Relaxed structures: amorphous SiO2/HfO2 with an oxide layer of 75% Yb and 25% Ca

Each slab has the added oxide between SiO2 below and HfO2 above. Learned potentials melted, quenched and relaxed it. DFT then relaxed only its middle, for up to 12 steps.

A slab (Ca2Hf24O107Si24Yb6), relaxed in r2SCAN:
163
Lattice="10.5 0 0 0 10.5 0 0 0 30" pbc="T T F"
O 4.485 0.013 5.264
O 4.401 7.62 5.326
O 4.502 2.638 5.81
O 2.312 8.982 5.904
Si 3.951 9.093 5.862
O 3.802 5.15 6.006
Si 5.057 1.201 6.261
O 6.688 1.162 6.426
O 2.048 3.235 6.638
Si 4.222 6.594 6.607
Si 3.596 3.694 6.654
O 0.42 6.954 7.041
Si 1.615 8.083 7.113
O 8.996 0.065 7.313
O 10.227 4.294 7.263
O 5.656 6.439 7.349
O 4.698 9.013 7.326
O 8.428 6.353 7.539
O 2.917 7.122 7.522
Si 7.608 0.792 7.742
Si 0.862 3.185 7.738
O 4.47 0.941 7.778
Si 9.959 5.845 7.78
O 0.477 1.61 7.921
O 0.916 9.347 7.914
Si 10.395 0.1 8.175
O 4.059 3.789 8.202
Si 6.963 6.134 8.242
O 6.933 4.547 8.532
Si 5.059 10.08 8.474
O 8.03 2.126 8.613
O 6.671 10.283 8.641
O 1.39 3.783 9.165
O 10.347 5.93 9.341
Si 7.293 3.266 9.475
O 6.848 6.986 9.633
Si 4.354 3.263 9.716
O 9.939 0.046 9.795
O 4.189 9.818 9.78
O 5.856 2.676 9.888
O 3.494 1.973 10.225
Si 0.878 4.983 10.162
O 8.227 3.516 10.745
O 8.755 8.471 10.694
Si 3.578 0.446 10.792
O 4.253 4.48 10.779
O 2.088 5.816 10.801
O 7.487 0.275 10.987
Si 7.449 7.6 10.995
Si 8.963 10.07 10.997
O 2.2 0.115 11.437
O 0.072 4.396 11.383
Si 3.178 5.156 11.842
O 6.331 8.573 11.781
O 4.856 0.446 11.89
Si 9.432 3.366 11.852
Si 6.32 10.239 11.995
O 7.695 6.4 12.097
O 10.063 1.959 12.159
O 3.801 6.445 12.665
O 9.318 10.075 12.651
O 2.642 4.02 12.824
Yb 0.938 0.51 13.051
O 8.871 4.172 13.161
Ca 4.071 2.29 13.296
Si 8.742 5.769 13.326
O 6.818 0.23 13.44
O 5.404 4.292 13.527
Yb 5.847 6.38 13.514
O 9.961 6.713 13.659
O 2.232 9.343 13.88
Si 8.319 10.447 14.025
O 2.283 1.507 14.315
Hf 3.007 7.624 14.302
O 7.741 5.94 14.612
O 4.955 7.835 14.704
O 8.809 1.28 14.818
O 8.206 9.145 14.914
Ca 1.74 3.794 14.979
Si 5.339 4.062 15.113
O 1.945 6.172 15.151
O 0.387 0.05 15.316
O 6.466 2.992 15.585
Yb 9.199 7.495 15.573
O 3.969 3.403 15.656
Hf 2.458 10.379 15.726
O 4.385 0.427 15.882
O 5.469 5.516 15.853
Si 9.965 1.215 16.013
O 2.742 8.348 16.207
O 0.338 2.551 16.333
Yb 7.511 4.829 16.835
Yb 5.673 7.608 16.819
Hf 5.324 1.804 16.934
Hf 1.542 6.748 17.048
O 7.68 7.042 17.002
O 9.943 5.657 17.108
O 1.801 4.655 17.329
O 0.001 8.118 17.279
O 9.33 0.671 17.418
O 8.701 3.264 17.502
O 1.699 10.493 17.686
O 5.923 3.697 17.947
Yb 3.851 4.525 17.877
O 3.673 2.168 17.959
Hf 0.069 3.86 18.134
O 6.488 0.815 18.24
O 5.252 6.246 18.544
O 2.825 6.932 18.494
O 5.389 8.952 18.452
Hf 10.333 9.819 18.616
Hf 9.2 6.835 18.801
O 8.422 8.724 18.801
Hf 8.007 2.016 18.922
O 7.831 5.372 19.024
Hf 2.691 0.968 19.207
O 0.052 5.327 19.61
O 9.772 2.687 19.673
Hf 4.204 7.78 19.679
Hf 6.905 9.57 19.699
O 1.721 2.73 19.812
O 0.221 8.279 19.841
Hf 6.122 4.768 19.85
O 8.591 0.374 19.976
O 4.082 4.352 19.95
O 0.943 0.268 20.147
O 6.688 2.824 20.262
O 3.367 9.657 20.365
O 3.965 1.612 20.656
O 6.39 7.888 20.689
O 9.061 6.91 20.916
Hf 0.131 1.778 21.272
Hf 2.925 3.506 21.328
O 3.738 6.922 21.343
Hf 10.329 5.317 21.668
Hf 5.57 1.806 21.823
O 6.326 5.391 21.751
Hf 10.221 8.657 21.761
O 6.392 10.177 21.832
O 1.847 5.048 21.977
Hf 2.751 10.457 22.212
O 9.941 3.381 22.258
Hf 7.613 7 22.293
O 9.899 0.213 22.355
O 1.999 1.885 22.384
O 7.421 2.088 22.55
O 4.633 3.508 22.486
O 1.466 9.012 22.515
O 0.379 6.922 22.763
Hf 2.47 7.08 22.767
O 8.555 8.679 22.911
O 4.467 0.699 23.036
O 8.677 5.422 22.999
Hf 5.507 9.264 23.449
Hf 8.189 0.337 23.47
Hf 5.274 5.222 23.509
O 3.587 8.813 23.467
O 6.072 7.292 23.619
Hf 8.313 3.464 23.684
O 3.52 5.953 24.011
O 6.659 4.223 24.483
O 8.911 1.809 24.589
O 6.747 10.145 24.64

A slab (Ca2Hf24O107Si24Yb6), relaxed in r2SCAN:
163
Lattice="10.5 0 0 0 10.5 0 0 0 29" pbc="T T F"
O 0.985 2.749 5.208
O 1.237 5.369 5.335
O 4.037 5.784 5.406
O 2.121 0.061 5.582
O 10.129 0.573 5.583
O 2.299 7.861 5.56
O 9.185 4.072 5.791
Si 1.067 1.28 5.918
Si 0.334 4.105 5.906
O 6.572 4.59 5.894
Si 2.515 6.272 5.883
O 8.583 8.67 5.888
O 7.373 2.01 5.97
O 6.233 7.219 5.954
Si 5.492 5.781 6.22
Si 7.741 3.559 6.422
O 6.373 9.893 6.427
Si 1.964 9.177 6.457
Si 9.562 9.841 6.496
Si 7.108 8.425 6.587
Si 7.122 0.737 6.986
O 0.416 9.106 7.008
O 8.574 0.166 7.513
O 1.441 1.63 7.486
O 0.587 4.054 7.506
O 2.531 6.176 7.501
O 5.068 5.57 7.78
O 2.905 9.26 7.784
O 7.752 3.458 8.078
O 3.155 3.699 8.051
O 7.347 8.009 8.146
O 6.284 1.317 8.242
Si 1.657 3.068 8.223
Si 3.575 5.255 8.335
Si 6.705 2.661 9.087
Si 2.944 9.049 9.418
O 5.406 3.391 9.644
Si 8.132 7.841 9.569
O 1.109 2.837 9.723
O 9.061 6.565 9.845
O 2.035 7.806 9.786
O 9.226 9.065 9.836
O 3.63 5.326 9.937
Ca 9.76 0.728 10.027
O 4.446 8.905 10.072
O 2.27 10.415 10.118
O 7.626 2.176 10.352
O 6.877 7.874 10.612
Yb 0.19 7.658 10.667
Si 4.439 4.14 10.777
O 6.411 10.475 10.756
Si 5.79 8.999 10.974
O 3.26 3.052 11.204
Si 1.647 3.026 11.278
Si 7.212 1.12 11.594
Si 1.981 0.092 11.728
O 1.088 1.526 11.87
O 8.698 0.677 12.036
O 0.942 4.225 12.014
O 5.279 4.682 11.964
O 0.916 9.39 12.052
O 5.668 8.886 12.618
O 3.232 0.201 12.663
O 6.286 1.651 12.796
O 10.411 7.26 12.781
O 8.926 3.387 13.325
Yb 10.068 5.136 13.342
Ca 6.746 4.054 13.353
Si 0.532 8.56 13.603
Yb 9.724 1.51 13.746
Yb 4.795 0.481 13.933
Si 6.319 8.23 14.002
O 2.081 8.419 14.157
O 10.207 9.873 14.188
O 6.112 6.679 14.281
O 7.84 8.64 14.419
O 3.929 2.353 14.938
O 5.45 9.163 15.015
O 0.847 2.355 15.055
O 0.863 5.099 15.062
O 8.687 5.608 15.109
O 0.038 7.861 15.361
O 5.998 4.149 15.524
O 8.703 0.909 15.615
O 6.055 1.475 15.667
Si 5.131 2.87 15.906
Si 0.84 3.721 15.907
Hf 9.015 9.244 15.875
O 3.493 10.195 15.969
Yb 6.865 6.034 16.12
Hf 1.992 8.612 16.109
Yb 2.442 1.462 16.256
Si 7.388 1.071 16.55
Hf 10.057 6.115 16.482
O 0.956 10.288 16.631
O 2.123 3.636 16.904
O 10.076 3.964 16.902
O 7.178 10.005 16.944
Hf 5.115 9.304 17.02
O 8.618 7.408 17.052
O 3.487 8.03 17.325
O 4.646 2.981 17.459
O 1.106 7.204 17.532
O 5.988 7.534 17.517
O 7.363 2.222 17.669
O 9.577 9.358 18.206
O 10.082 1.743 18.383
Hf 0.518 0.097 18.531
O 4.977 0.138 18.527
O 2.377 1.542 18.467
O 6.322 5.039 18.613
O 9.574 5.616 18.594
Hf 2.796 3.68 18.804
Hf 6.194 3.122 18.992
Hf 9.709 3.571 18.956
O 3.291 5.55 18.967
Hf 2.566 7.401 19.088
Hf 9.52 7.533 19.108
O 2.271 9.663 19.145
Hf 6.03 6.87 19.382
Hf 3.527 0.536 19.705
O 1.03 3.564 19.788
O 4.332 2.743 19.906
O 7.972 3.218 19.931
O 7.718 7.826 19.877
O 4.425 7.994 19.893
O 0.793 7.892 19.979
O 2.646 1.521 21.536
O 6.155 1.524 21.534
O 9.656 1.524 21.53
O 2.644 6.773 21.538
O 6.153 6.778 21.534
O 9.651 6.777 21.541
O 2.649 4.045 21.736
O 6.152 4.049 21.726
O 9.65 4.051 21.728
O 2.659 9.298 21.733
O 6.158 9.301 21.725
O 9.661 9.299 21.733
Hf 0.898 2.931 22.019
Hf 4.401 2.933 22.022
Hf 7.903 2.933 22.015
Hf 0.908 8.181 22.026
Hf 4.408 8.184 22.02
Hf 7.907 8.184 22.021
Hf 2.659 0.267 23.122
Hf 6.16 0.266 23.116
Hf 9.661 0.269 23.117
Hf 2.65 5.516 23.122
Hf 6.153 5.518 23.116
Hf 9.65 5.517 23.121
O 0.902 1.555 23.491
O 4.404 1.558 23.49
O 7.912 1.558 23.485
O 0.896 4.364 23.548
O 4.404 4.369 23.547
O 7.899 4.367 23.544
O 0.902 6.806 23.498
O 4.4 6.808 23.488
O 7.899 6.81 23.493
O 4.414 9.616 23.548
O 7.907 9.617 23.546
O 0.912 9.614 23.554

A slab (Ca2Hf24O107Si24Yb6), relaxed in r2SCAN:
163
Lattice="10.5 0 0 0 10.5 0 0 0 29" pbc="T T F"
O 3.092 10.142 5.244
O 5.09 1.649 5.262
O 2.459 2.173 5.277
O 7.808 2.2 5.527
O 2.63 7.328 5.551
Si 3.602 1.123 5.747
O 10.441 2.784 5.842
O 6.095 4.151 5.788
O 2.141 4.635 5.935
O 9.418 0.23 6.005
Si 6.279 2.517 5.979
O 0.182 6.115 5.997
Si 3.26 8.761 6.095
Si 1.507 3.139 6.174
Si 9.194 1.832 6.303
Si 1.749 6.162 6.327
O 4.846 8.746 6.318
O 8.343 5.433 6.434
O 9.32 8.074 6.562
O 6.265 6.781 6.734
Si 6.777 5.261 6.779
Si 9.443 6.507 6.933
O 7.219 9.412 6.857
Si 8.832 9.543 6.958
Si 6.088 8.315 7.224
O 3.617 1.126 7.378
O 6.202 2.205 7.577
O 2.619 8.9 7.572
O 1.699 2.822 7.769
O 8.988 1.961 7.928
O 1.749 6.509 7.935
O 6.53 4.688 8.278
Si 3.077 2.262 8.405
O 4.138 3.494 8.505
O 9.324 9.931 8.456
O 9.465 6.393 8.565
Si 2.61 7.685 8.647
Si 5.746 3.326 8.656
O 5.972 8.357 8.857
O 3.969 6.852 8.961
Si 9.156 0.881 9.169
O 2.793 1.598 9.821
Si 5.156 7.441 9.909
O 10.352 1.554 10.04
O 6.109 2.758 10.099
O 2.192 8.441 10.059
Si 9.498 6.504 10.188
O 8.204 0.268 10.415
O 5.88 6.259 10.682
O 9.111 8.094 10.687
O 8.322 5.52 10.759
O 0.359 6.171 10.914
O 4.61 8.438 11.05
Si 2.988 1.517 11.404
Si 3.091 8.877 11.375
Si 8.801 9.551 11.358
Si 10.474 1.312 11.64
Si 5.774 2.749 11.677
Si 7.017 5.696 11.691
O 3.219 10.466 11.741
O 10.302 10.183 11.846
O 4.147 2.539 11.862
O 1.506 1.861 12.101
O 6.446 4.217 12.2
O 6.604 1.713 12.518
O 9.568 2.221 12.606
Ca 0.477 7.509 12.573
O 2.555 8.223 12.73
O 8.081 9.28 12.765
O 7.336 6.57 12.985
Yb 7.692 2.928 13.794
Yb 0.672 3.106 13.873
O 2.59 3.89 14.128
Hf 7.852 8.077 14.307
O 9.402 4.307 14.352
O 9.762 6.933 14.464
Ca 3.8 9.117 14.465
O 4.902 0.442 14.657
O 5.38 3.436 14.681
O 5.958 8.167 14.845
O 0.325 1.488 15.079
Si 3.878 3.957 15.076
Si 9.254 5.622 15.299
O 7.424 2.11 15.693
O 7.73 6.167 15.728
O 8.865 9.319 15.733
O 3.899 5.429 15.816
Hf 5.43 1.592 15.942
O 1.96 9.516 15.895
Hf 0.166 10.384 16.044
Yb 5.63 6.661 16.177
O 3.691 2.827 16.294
O 9.751 5.176 16.796
O 4.096 7.857 17.285
O 4.096 0.63 17.532
O 9.427 0.493 17.626
O 6.686 0.559 17.622
O 1.454 0.688 17.741
Yb 8.098 2.302 17.727
Yb 2.777 5.991 17.689
O 6.855 7.615 17.729
O 1.813 4.033 17.791
O 7.064 4.266 17.751
O 1.544 7.731 17.834
O 9.336 7.733 17.886
Hf 2.824 9.374 17.875
Hf 2.825 2.259 18.019
Hf 8.248 6.013 18.013
Hf 8.156 9.362 18.005
O 4.582 5.626 18.745
O 4.477 2.573 19.13
O 9.798 2.606 19.053
Hf 5.49 0.608 19.264
Hf 0.198 0.692 19.349
Hf 0.502 4.203 19.325
Hf 5.827 4.168 19.338
Hf 0.269 7.684 19.33
Yb 5.414 7.666 19.3
O 9.715 5.761 19.402
O 4.282 9.49 19.411
O 9.588 9.478 19.56
O 6.961 2.344 19.706
O 1.742 5.932 19.746
O 1.634 9.478 19.695
O 6.913 9.492 19.684
O 1.729 2.35 19.792
O 7.015 5.882 19.79
O 0.572 0.674 21.393
O 5.822 0.669 21.405
O 0.568 4.17 21.394
O 5.817 4.164 21.407
O 0.57 7.671 21.395
O 5.819 7.66 21.407
O 3.101 0.668 21.589
O 8.35 0.667 21.599
O 3.097 4.173 21.591
O 8.344 4.164 21.607
O 3.099 7.671 21.591
O 8.348 7.666 21.602
Hf 1.984 2.42 21.873
Hf 7.233 2.414 21.894
Hf 1.983 5.921 21.875
Hf 7.233 5.915 21.893
Hf 1.984 9.421 21.875
Hf 7.236 9.416 21.889
Hf 4.567 0.667 22.986
Hf 9.825 0.668 22.984
Hf 4.566 4.168 22.988
Hf 9.825 4.165 22.986
Hf 4.566 7.667 22.988
Hf 9.823 7.667 22.985
O 0.62 2.42 23.351
O 3.421 2.42 23.402
O 5.863 2.414 23.366
O 8.678 2.414 23.419
O 0.619 5.918 23.352
O 3.421 5.921 23.407
O 5.864 5.913 23.366
O 8.679 5.918 23.415
O 0.618 9.422 23.35
O 3.42 9.419 23.41
O 5.862 9.417 23.357
O 8.677 9.418 23.416

A slab (Ca2Hf24O107Si24Yb6), relaxed in r2SCAN:
163
Lattice="10.5 0 0 0 10.5 0 0 0 29" pbc="T T F"
O 4.387 8.602 5.226
O 2.157 7.042 5.366
O 7.006 9.18 5.391
O 1.742 9.541 5.444
O 4.971 0.527 5.636
O 9.665 8.575 5.653
Si 2.89 8.423 5.801
Si 5.517 9.542 5.943
O 10.315 5.756 6.046
O 5.868 2.868 6.08
O 2.182 4.626 6.106
O 7.888 6.806 6.15
O 10.125 0.453 6.174
Si 8.16 8.385 6.225
O 8.047 4.34 6.25
Si 1.388 6 6.343
Si 0.329 9.527 6.263
O 3.144 2.26 6.389
Si 4.702 1.822 6.547
O 0.4 2.81 6.564
Si 8.85 5.644 6.714
Si 1.938 3.24 6.868
Si 7.188 3.207 6.972
Si 9.874 1.693 7.145
O 8.286 2.009 7.128
O 3.113 8.473 7.418
O 5.635 9.435 7.556
O 8.072 8.752 7.819
O 0.643 9.047 7.801
O 1.496 6.551 7.875
O 4.987 1.571 8.14
O 8.966 5.626 8.338
Si 1.843 8.073 8.342
O 6.578 3.609 8.442
O 1.97 3.516 8.453
O 10.328 1.296 8.63
Si 6.776 9.222 8.683
Si 5.502 2.664 9.265
O 6.414 7.746 9.41
Si 9.124 5.039 9.837
O 6.787 10.345 9.777
O 4.09 3.26 9.878
O 9.502 3.439 9.939
Si 2.498 3.465 9.932
O 2.038 8.28 9.893
Si 10.372 2.043 10.085
O 7.732 5.485 10.488
O 1.426 2.428 10.597
O 6.172 2.361 10.723
O 10.351 5.753 10.694
Si 6.848 6.858 10.683
O 2.405 4.888 10.754
O 9.851 1.023 11.219
O 5.487 6.345 11.376
Si 2.172 8.562 11.488
Si 1.149 5.599 11.612
O 7.756 7.794 11.642
Ca 5.611 10.104 11.651
O 3.598 9.067 11.91
O 0.911 9.467 11.973
O 1.909 6.981 12.062
Si 6.162 2.817 12.278
Yb 3.989 5.597 12.367
Si 10.422 0.154 12.497
O 7.526 3.644 12.657
O 4.886 3.695 12.902
O 1.146 4.707 12.942
O 6.037 1.49 13.198
O 9.207 9.985 13.376
O 0.655 1.212 13.498
Yb 8.106 8.099 13.543
O 6.054 9.064 13.62
Si 8.088 3.903 14.155
O 4.028 6.732 14.225
Yb 0.776 3.137 14.266
O 8.77 5.384 14.337
O 6.525 6.766 14.302
Si 5.278 7.851 14.352
O 9.226 2.827 14.555
Yb 5.065 2.378 14.882
O 3.361 1.125 15.012
Ca 9.556 0.686 15.35
O 6.889 3.748 15.279
O 10.141 7.761 15.508
O 1.011 10.028 15.752
O 4.18 4.121 15.886
Yb 5.865 5.646 15.934
O 5.009 8.262 15.916
Si 2.175 0.651 15.982
O 0.688 4.79 15.957
Hf 9.461 6.019 16.078
O 1.25 2.024 16.218
Yb 2.658 5.696 16.374
O 7.671 6.85 16.76
Hf 0.502 8.592 17.122
O 2.311 7.732 17.2
O 2.857 10.462 17.358
O 9.263 1.913 17.518
O 5.857 2.081 17.475
O 9.151 4.483 17.542
O 4.379 6.221 17.542
O 9.188 9.659 17.511
O 6.208 4.542 17.745
Hf 4.205 8.432 17.68
O 6.029 9.848 17.682
Hf 0.522 3.337 17.771
O 2.39 4.033 17.792
Hf 7.618 3.06 18.004
Hf 4.317 3.507 17.996
O 10.22 6.905 17.984
Hf 7.478 8.418 18.134
O 5.656 7.75 18.875
O 0.786 1.692 19.018
Hf 9.42 0.488 19.109
Hf 5.761 0.644 19.128
O 3.981 1.8 19.137
Hf 2.384 0.498 19.284
Hf 9.364 5.645 19.29
Hf 5.967 5.833 19.291
O 7.58 1.626 19.39
O 0.684 9.673 19.41
O 7.806 6.911 19.474
O 0.359 4.314 19.575
O 4.078 9.697 19.57
O 7.709 4.343 19.688
O 4.484 4.461 19.7
O 7.815 9.666 19.704
O 2.449 0.348 21.321
O 5.943 0.352 21.323
O 9.45 0.354 21.32
O 2.442 5.603 21.326
O 5.944 5.6 21.325
O 9.441 5.603 21.324
O 2.445 3.075 21.511
O 5.94 3.074 21.516
O 9.442 3.077 21.518
O 2.443 8.324 21.522
O 5.947 8.322 21.513
O 9.439 8.326 21.519
Hf 0.693 4.192 21.804
Hf 4.192 4.194 21.806
Hf 7.691 4.192 21.806
Hf 0.692 9.44 21.804
Hf 4.196 9.44 21.805
Hf 7.692 9.442 21.804
Hf 2.445 1.604 22.903
Hf 5.941 1.607 22.907
Hf 9.444 1.605 22.904
Hf 2.44 6.854 22.911
Hf 5.943 6.856 22.908
Hf 9.438 6.854 22.91
O 0.697 0.309 23.275
O 4.196 0.312 23.277
O 7.696 0.315 23.272
O 0.697 2.75 23.328
O 4.19 2.755 23.334
O 7.691 2.755 23.333
O 0.69 5.559 23.28
O 4.189 5.562 23.281
O 7.69 5.562 23.28
O 0.686 8.001 23.334
O 4.195 8.003 23.332
O 7.689 8.007 23.339

A slab (Ca2Hf24O107Si24Yb6), relaxed in r2SCAN:
163
Lattice="10.5 0 0 0 10.5 0 0 0 29" pbc="T T F"
O 2.104 0.169 5.331
O 1.002 2.716 5.268
O 2.278 7.878 5.29
O 9.487 4.816 5.385
O 1.642 5.239 5.397
O 3.65 2.209 5.533
O 10.461 9.365 5.592
Si 0.465 4.179 5.81
Si 2.14 1.703 5.883
Si 1.547 9.244 5.872
O 7.857 9.764 5.939
O 6.905 5.936 6.033
O 4.192 6.049 5.975
Si 2.596 6.413 5.995
O 9.032 7.354 5.976
O 5.622 3.816 6.132
Si 8.516 5.862 6.246
O 6.033 1.217 6.305
Si 9.152 8.893 6.404
Si 4.952 2.414 6.481
Si 5.515 5.344 6.648
Si 6.982 0.121 7.007
O 0.287 3.91 7.4
O 2.01 1.713 7.519
O 2.138 6.531 7.55
O 1.738 9.137 7.475
O 8.753 5.523 7.81
O 6.092 9.52 7.837
O 8.085 0.843 7.99
O 4.447 2.524 8.031
O 9.304 9.105 8.039
O 5.449 5.414 8.284
O 3.814 0.083 8.399
Si 2.284 7.912 8.372
Si 9.769 4.477 8.5
Si 3.244 1.565 8.561
O 3.886 8.082 8.621
Si 4.805 9.402 8.808
Si 8.903 10.351 8.993
O 8.917 3.47 9.448
O 0.197 5.417 9.467
O 1.58 7.822 9.792
O 10.174 0.421 9.883
Si 5.387 5.218 9.9
O 2.851 1.968 10.066
O 4.021 4.34 10.155
O 5.154 9.475 10.358
O 8.157 9.797 10.372
O 6.71 4.45 10.582
Si 2.988 3.345 10.903
Si 8.22 3.808 10.918
Si 0.376 5.097 11.027
O 5.165 6.406 10.991
O 1.47 3.903 11.098
Si 9.528 10.138 11.227
Si 1.225 7.925 11.34
O 10.361 8.749 11.509
O 9.368 4.86 11.582
O 0.999 6.364 11.896
Yb 4.526 8.312 11.925
O 8.172 2.694 12.027
O 2.369 8.591 12.246
O 3.632 3.161 12.368
O 9.583 0.355 12.632
Yb 5.016 4.966 12.924
Yb 9.812 2.359 13.519
O 4.303 6.801 13.552
O 5.645 9.118 13.653
Ca 0.694 9.695 13.793
O 0.701 3.95 13.862
O 10.106 7.691 14.067
O 1.098 1.271 14.199
Yb 2.84 2.323 14.164
O 6.512 5.581 14.176
Yb 0.8 5.891 14.326
O 4.348 0.881 14.481
O 3.909 4.127 14.837
Si 5.459 10.29 14.827
Hf 5.745 7.366 14.87
O 6.949 0.389 15.216
O 8.647 2.523 15.302
O 7.646 7.683 15.404
Si 9.241 7.76 15.426
O 2.208 5.953 15.828
Ca 7.504 4.585 15.949
Si 3.553 5.132 16.045
Si 7.599 1.569 16.124
O 9.759 6.326 16.135
O 5.038 9.262 16.062
O 9.745 9.098 16.215
O 4.833 6.176 16.278
O 6.393 2.616 16.511
O 8.535 1.088 17.448
O 3.643 4.368 17.537
O 3.674 0.922 17.81
O 0.871 0.813 17.924
O 0.966 4.343 17.938
O 8.87 4.379 17.854
O 3.615 7.854 18.037
O 6.171 7.853 18.044
Hf 10.284 9.665 18.05
O 6.08 0.729 18.103
Hf 5.023 2.527 18.112
Yb 10.123 2.617 18.135
O 6.145 4.552 18.102
Hf 10.284 5.946 18.099
O 0.702 7.849 18.072
Hf 4.788 9.598 18.149
Hf 4.912 6.232 18.385
O 8.646 9.562 19.198
O 8.689 6.38 19.286
Hf 2.317 0.926 19.412
Hf 7.512 0.871 19.441
Hf 2.281 4.316 19.476
Hf 7.582 4.38 19.453
Hf 2.22 7.882 19.483
O 3.487 2.7 19.555
Hf 7.428 7.928 19.553
O 8.642 2.558 19.664
O 3.416 6.013 19.703
O 3.378 9.679 19.656
O 6.168 2.62 19.835
O 0.961 2.614 19.927
O 0.901 6.066 19.913
O 0.891 9.626 19.904
O 6.215 6.178 20.007
O 6.154 9.596 19.965
O 2.076 0.878 21.581
O 7.323 0.874 21.569
O 2.079 4.376 21.587
O 7.326 4.381 21.571
O 2.076 7.871 21.581
O 7.324 7.873 21.576
O 4.796 0.867 21.769
O 10.052 0.877 21.77
O 4.801 4.37 21.778
O 10.053 4.373 21.775
O 4.8 7.867 21.775
O 10.051 7.875 21.769
Hf 0.669 2.625 22.069
Hf 5.912 2.619 22.053
Hf 0.67 6.124 22.066
Hf 5.918 6.12 22.063
Hf 0.667 9.624 22.06
Hf 5.914 9.619 22.058
Hf 3.332 0.866 23.166
Hf 8.579 0.874 23.154
Hf 3.335 4.367 23.171
Hf 8.579 4.373 23.158
Hf 3.332 7.865 23.166
Hf 8.582 7.874 23.157
O 2.04 2.619 23.544
O 7.287 2.626 23.52
O 2.04 6.126 23.543
O 7.289 6.125 23.537
O 2.04 9.623 23.532
O 7.288 9.63 23.527
O 4.484 2.613 23.588
O 9.727 2.622 23.59
O 4.484 6.115 23.593
O 9.729 6.126 23.584
O 4.483 9.616 23.591
O 9.729 9.624 23.583

A slab (Ca2Hf24O107Si24Yb6), relaxed in r2SCAN:
163
Lattice="10.5 0 0 0 10.5 0 0 0 29" pbc="T T F"
O 3.56 4.599 5.159
O 1.228 3.155 5.362
O 6.222 5.467 5.413
O 5.62 2.829 5.485
O 1.014 5.761 5.512
O 0.452 0.403 5.756
Si 5.069 4.354 5.805
Si 2.032 4.522 5.81
O 8.871 6.285 5.826
O 6.392 0.08 5.87
O 6.923 8.059 5.934
O 0.21 8.219 6.016
Si 7.275 6.494 6.168
Si 0.953 1.858 6.323
Si 10.4 6.647 6.313
Si 6.131 1.59 6.437
Si 7.186 9.444 6.749
Si 10.399 9.663 6.689
O 2.431 1.623 6.932
O 8.786 9.761 6.859
O 7.603 1.926 6.996
O 10.278 2.245 7.377
O 4.848 4.446 7.412
O 2.263 4.556 7.422
O 5.017 1.381 7.59
O 8.531 4.134 7.752
O 7.056 6.276 7.759
Si 8.781 2.547 7.884
O 0.083 6.417 7.923
Si 3.51 1.493 8.124
O 0.661 9.747 8.134
O 6.623 9.384 8.284
Si 3.548 4.322 8.381
Si 7.683 5.137 8.69
O 3.064 0.186 8.933
O 3.448 2.837 9.029
Si 1.486 10.486 9.385
O 8.592 2.176 9.45
Si 10.376 6.188 9.464
O 6.475 4.604 9.617
O 8.904 5.555 9.685
O 0.877 1.488 9.755
O 3.791 5.203 9.774
O 1.161 5.332 9.942
Si 6.994 9.205 9.865
O 8.228 10.232 10.045
O 10.293 7.564 10.327
O 7.685 7.803 10.448
Si 8.297 1.177 10.724
Si 5.359 4.948 10.749
Si 2.471 5.713 10.825
O 2.719 7.301 10.758
O 5.746 9.46 10.797
O 1.51 9.666 10.783
Si 0.36 2.15 11.178
O 10.09 3.622 11.367
O 5.462 6.362 11.422
Si 9.03 7.605 11.352
O 9.67 1.126 11.649
O 7.116 1.565 11.692
O 5.141 3.718 11.689
Si 2.226 8.518 11.737
O 2.486 4.976 12.2
O 9.112 6.18 12.209
O 1.502 1.992 12.273
Yb 5.328 8.173 12.343
O 9.059 8.828 12.455
Si 9.497 4.585 12.559
O 3.483 9.074 12.557
O 1.126 8.004 12.788
Yb 6.366 2.837 13.081
O 8.063 4.161 13.233
Ca 0.553 0.01 13.407
Yb 2.07 3.395 13.723
O 0.149 4.657 13.712
O 6.959 8.118 13.855
Si 8.478 8.676 13.993
Yb 1.023 6.545 14.342
O 4.241 3.303 14.416
O 5.46 5.676 14.424
Yb 7.522 5.957 14.543
O 9.282 7.412 14.694
O 2.745 5.363 14.859
O 8.873 9.913 14.947
O 1.557 1.671 15.013
O 6.628 1.993 15.083
Si 4.256 4.862 15.072
O 1.304 9.388 15.223
O 4.164 0.583 15.914
Hf 5.068 2.283 16.134
Hf 2.278 0.32 16.223
O 0.619 6.584 16.408
Yb 10.233 8.559 16.442
O 7.725 5.357 16.457
O 4.494 4.425 16.661
Ca 7.91 0.807 16.795
O 6.001 1.843 17.8
O 1.523 9.553 17.806
O 9.364 9.849 17.933
O 2.043 1.578 17.987
O 9.432 1.935 18.064
O 9.257 7.256 18.111
O 5.772 6.654 18.228
O 2.505 7.019 18.184
Hf 7.746 5.759 18.337
Hf 0.638 5.965 18.288
Hf 3.962 5.645 18.462
O 2.005 4.505 18.637
Hf 0.336 0.529 18.681
O 9.596 4.753 18.833
O 7.213 4.027 19.26
O 4.308 3.931 19.41
O 4.053 9.217 19.419
O 7.247 9.343 19.415
Hf 5.812 2.544 19.648
Hf 2.5 2.782 19.583
Hf 9.037 3.01 19.646
Hf 2.237 8.464 19.59
Hf 5.695 8.157 19.684
Hf 9.039 8.53 19.672
O 0.619 7.005 20.041
O 0.536 2.021 20.128
O 7.616 6.922 20.148
O 0.404 9.632 20.09
O 4.036 1.589 20.154
O 7.575 1.674 20.195
O 4.072 6.72 20.191
O 2.286 2.864 21.77
O 5.789 2.868 21.767
O 9.28 2.871 21.771
O 2.302 8.114 21.763
O 5.795 8.117 21.763
O 9.288 8.118 21.77
O 2.291 0.338 21.959
O 5.795 0.342 21.958
O 9.293 0.341 21.961
O 2.294 5.586 21.963
O 5.794 5.589 21.965
O 9.294 5.592 21.973
Hf 4.043 1.456 22.248
Hf 4.046 6.705 22.249
Hf 0.542 1.454 22.252
Hf 7.542 1.46 22.25
Hf 0.547 6.702 22.253
Hf 7.543 6.708 22.255
Hf 2.296 9.366 23.348
Hf 5.795 9.37 23.348
Hf 2.292 4.118 23.355
Hf 5.791 4.118 23.355
Hf 9.29 4.119 23.36
Hf 9.294 9.371 23.353
O 0.536 2.822 23.726
O 4.041 2.824 23.722
O 7.535 2.826 23.728
O 0.551 8.073 23.72
O 4.05 8.075 23.721
O 7.54 8.077 23.727
O 0.544 0.013 23.779
O 4.043 0.017 23.773
O 7.546 0.02 23.776
O 0.546 5.264 23.785
O 4.04 5.268 23.781
O 7.541 5.269 23.785
